Relaxed point defects in Rb2PtBr6 (Fm-3m)

Each is one defect in a periodic cell, named by the atoms that it adds and removes. Nearby atoms may have rearranged, and its site needn't be the most stable one. Unless it was free, the lattice is the bulk crystal's, which may come from another functional.

One interstitial H atom (Br36HPt6Rb12, charge +1), loosely relaxed in r2SCAN+rVV10:
55
Lattice="10.3487 -5.1743 5.1743 10.3487 5.1743 -5.1743 5.1743 10.3487 5.1743" pbc="T T T"
Br 10.427 5.211 -2.694
Rb 13.008 2.512 -2.498
Rb 12.879 7.816 -2.347
Br 2.645 0.017 0.028
Pt 0.099 0.054 -0.007
Br 7.848 0.064 -0.043
H 3.468 1.46 0.016
Br 4.968 2.512 0.022
Br 10.374 2.502 -0.022
Br 15.546 2.637 0.045
Br 7.562 4.89 0.008
Pt 5.079 5.056 0.003
Br 13.057 5.138 0.028
Pt 15.542 5.127 0.041
Br 18.026 5.116 0.049
Br 15.542 7.614 0.041
Br 10.31 7.853 0.031
Br 12.817 10.354 0.046
Br 15.703 13.089 -0.009
Br 10.325 0.003 2.448
Br 5.098 5.072 2.49
Br 15.527 5.126 2.524
Rb 7.802 7.613 2.504
Br 20.73 10.341 2.5
Br 10.298 10.356 2.486
Rb 13.005 12.896 2.513
Rb 12.926 2.564 2.582
Rb 18.13 2.559 2.591
Rb 12.933 7.741 2.594
Rb 18.105 7.752 2.572
Br 15.526 10.367 2.65
Br 15.468 -0.131 2.691
Br 5.203 -0.04 2.729
Rb 7.803 2.521 2.689
Br 10.374 5.129 2.699
Br 20.708 5.16 2.697
Br 18.194 5.168 5.139
Br 20.699 7.656 5.148
Br 15.464 7.88 5.115
Br 17.992 10.338 5.137
Pt 15.506 10.367 5.135
Br 23.529 10.356 5.148
Br 10.46 -2.645 5.164
Br 12.957 0.005 5.163
Br 15.577 2.328 5.162
Br 10.357 2.666 5.205
Pt 10.375 5.149 5.186
Br 12.862 5.129 5.194
Br 7.889 5.162 5.182
Pt 20.677 5.17 5.178
Br 10.377 7.637 5.161
Rb 18.027 7.828 7.533
Rb 12.95 7.774 7.729
Rb 12.951 2.571 7.76
Br 15.643 5.201 7.855

One interstitial H atom (Br36HPt6Rb12, charge -1), loosely relaxed in r2SCAN+rVV10:
55
Lattice="10.3487 -5.1743 5.1743 10.3487 5.1743 -5.1743 5.1743 10.3487 5.1743" pbc="T T T"
Rb 12.97 2.673 -2.673
Br 10.359 5.188 -2.73
Rb 12.946 7.732 -2.651
Pt 0.144 0.03 -0.025
Br 7.883 0.04 -0.036
Pt 10.372 0.029 -0.025
Br 12.861 0.018 -0.016
H 19.272 0.033 -0.031
Br 10.383 2.512 -0.031
Br 5.148 2.734 0.017
Br 15.534 2.766 -0.009
Pt 5.171 5.212 0.041
Br 7.657 5.189 0.031
Br 13.059 5.236 -0.025
Pt 15.542 5.234 0.006
Br 18.028 5.2 0.019
Br 15.566 7.732 0.011
Br 10.349 7.812 -0.036
Pt 10.346 10.308 -0.039
Br 12.832 10.317 -0.017
Br 15.533 13.082 -0.024
Br 10.325 10.325 2.439
Br 20.706 10.36 2.408
Br 10.362 0.016 2.46
Rb 18.129 2.541 2.537
Br 5.174 5.204 2.537
Br 15.517 5.215 2.498
Rb 12.933 12.999 2.523
Rb 7.771 -2.616 2.618
Rb 12.957 -2.626 2.629
Rb 7.763 2.614 2.569
Rb 12.966 2.6 2.575
Br 20.715 5.146 2.644
Br 10.386 5.171 2.616
Rb 7.765 7.827 2.616
Rb 12.937 7.783 2.56
Rb 18.14 7.777 2.577
Br 5.216 0.049 2.703
Br 15.533 0.031 2.745
Br 15.555 10.389 2.665
Br 10.382 -2.675 5.145
Br 10.34 2.68 5.132
Br 18.212 5.148 5.116
Br 7.882 5.204 5.113
Pt 10.364 5.173 5.113
Br 12.851 5.159 5.147
Br 10.388 7.65 5.126
Br 20.708 7.604 5.146
Br 13.038 0.059 5.203
Br 15.541 2.529 5.209
Br 15.534 7.892 5.156
Br 8.064 10.359 5.162
Br 22.574 10.36 5.161
Rb 12.954 2.641 7.805
Br 15.553 5.216 7.853

One interstitial H atom (Br36HPt6Rb12, atomic moments summing to 0.8 μB), loosely relaxed in r2SCAN+rVV10:
55
Lattice="10.3487 -5.1743 5.1743 10.3487 5.1743 -5.1743 5.1743 10.3487 5.1743" pbc="T T T"
Br 10.402 5.192 -2.727
Rb 7.764 2.592 -2.591
Rb 12.961 2.619 -2.617
Rb 12.964 7.783 -2.594
Pt 0.202 0.02 -0.021
Br 2.775 0.012 -0.01
Br 7.883 0.033 -0.032
Pt 10.369 0.024 -0.022
Br 12.854 0.015 -0.013
H 19.145 0.022 -0.008
Br 10.38 2.51 -0.024
Br 5.169 2.716 0.005
Br 15.481 2.748 -0.011
Br 7.658 5.185 -0.008
Pt 15.536 5.222 -0.006
Br 18.023 5.171 0.007
Br 13.054 5.252 -0.028
Br 15.575 7.708 -0.005
Br 10.362 7.846 -0.021
Br 12.832 10.359 -0.011
Br 15.576 13.076 -0.02
Br 20.652 10.363 2.427
Br 10.36 0.021 2.464
Br 5.186 5.193 2.503
Br 15.516 5.21 2.481
Br 10.344 10.342 2.458
Rb 7.772 -2.554 2.555
Rb 12.954 -2.572 2.573
Rb 7.784 2.607 2.564
Rb 12.943 2.612 2.578
Rb 18.112 2.603 2.587
Br 10.401 5.182 2.641
Rb 7.79 7.769 2.565
Rb 12.959 7.786 2.569
Rb 18.117 7.773 2.564
Br 5.216 0.044 2.686
Br 15.492 0.025 2.716
Br 20.702 5.164 2.663
Br 15.555 10.376 2.666
Br 10.341 2.695 5.14
Br 7.879 5.204 5.097
Pt 10.36 5.182 5.127
Br 18.211 5.15 5.14
Pt 20.693 5.157 5.15
Br 10.389 7.664 5.131
Br 22.773 10.369 5.149
Br 10.417 -2.687 5.152
Br 13.036 0.035 5.198
Pt 15.518 0.025 5.192
Br 15.527 2.512 5.187
Br 12.848 5.17 5.18
Br 20.664 7.633 5.152
Br 15.535 7.887 5.154
Rb 12.937 2.589 7.746
Br 15.592 5.199 7.861
